Relaxed crystal structures

GaMo4Se8 (R3m), relaxed in PBE:
{"group": "R3m", "cell": {"a": 7.32, "c": 17.61}, "sites": [["Ga", "3a", 0, 0, 0], ["Mo", "3a", 0, 0, 0.4056], ["Mo", "9b", 0.1984, 0.8016, 0.2005], ["Se", "3a", 0, 0, 0.139], ["Se", "3a", 0, 0, 0.6349], ["Se", "9b", 0.1823, 0.8177, 0.4576], ["Se", "9b", 0.1835, 0.8165, 0.9565]]}

GaCr3MoSe8 (Cm), relaxed in PBE:
{"group": "Cm", "cell": {"a": 12.31, "b": 7.413, "c": 7.082, "beta": 124.97}, "sites": [["Ga", "2a", 0, 0, 0], ["Cr", "2a", 0.4094, 0, 0.2166], ["Cr", "4b", 0.1159, 0.2683, 0.6169], ["Mo", "2a", 0.414, 0, 0.602], ["Se", "2a", 0.1484, 0, 0.4198], ["Se", "2a", 0.1504, 0, 0.8819], ["Se", "2a", 0.6415, 0, 0.3972], ["Se", "2a", 0.6524, 0, 0.8909], ["Se", "4b", 0.3746, 0.2162, 0.8759], ["Se", "4b", 0.3796, 0.2687, 0.3702]]}

GaCr4Se8 (Imm2), relaxed in PBE:
{"group": "Imm2", "cell": {"a": 7.307, "b": 7.439, "c": 10.494}, "sites": [["Ga", "2a", 0, 0, 0], ["Cr", "4c", 0.2272, 0, 0.3873], ["Cr", "4d", 0, 0.2379, 0.6209], ["Se", "4c", 0.237, 0, 0.6228], ["Se", "4c", 0.2691, 0, 0.1406], ["Se", "4d", 0, 0.2447, 0.3857], ["Se", "4d", 0, 0.2749, 0.8672]]}

GaCr2Se4 (Fd-3m), relaxed in PBE:
{"group": "Fd-3m", "origin": 2, "cell": {"a": 10.728}, "sites": [["Ga", "8a", 0.125, 0.125, 0.125], ["Cr", "16d", 0.5, 0.5, 0.5], ["Se", "32e", 0.2623, 0.2623, 0.2623]]}

GaCr3Se6 (P31m), relaxed in PBE:
{"group": "P31m", "cell": {"a": 6.434, "c": 6.513}, "sites": [["Ga", "1a", 0, 0, 0.378], ["Cr", "3c", 0.3367, 0, -0.0473], ["Se", "3c", 0.676, 0, 0.1761], ["Se", "1a", 0, 0, 0.7558], ["Se", "2b", "1/3", "2/3", 0.7498]]}
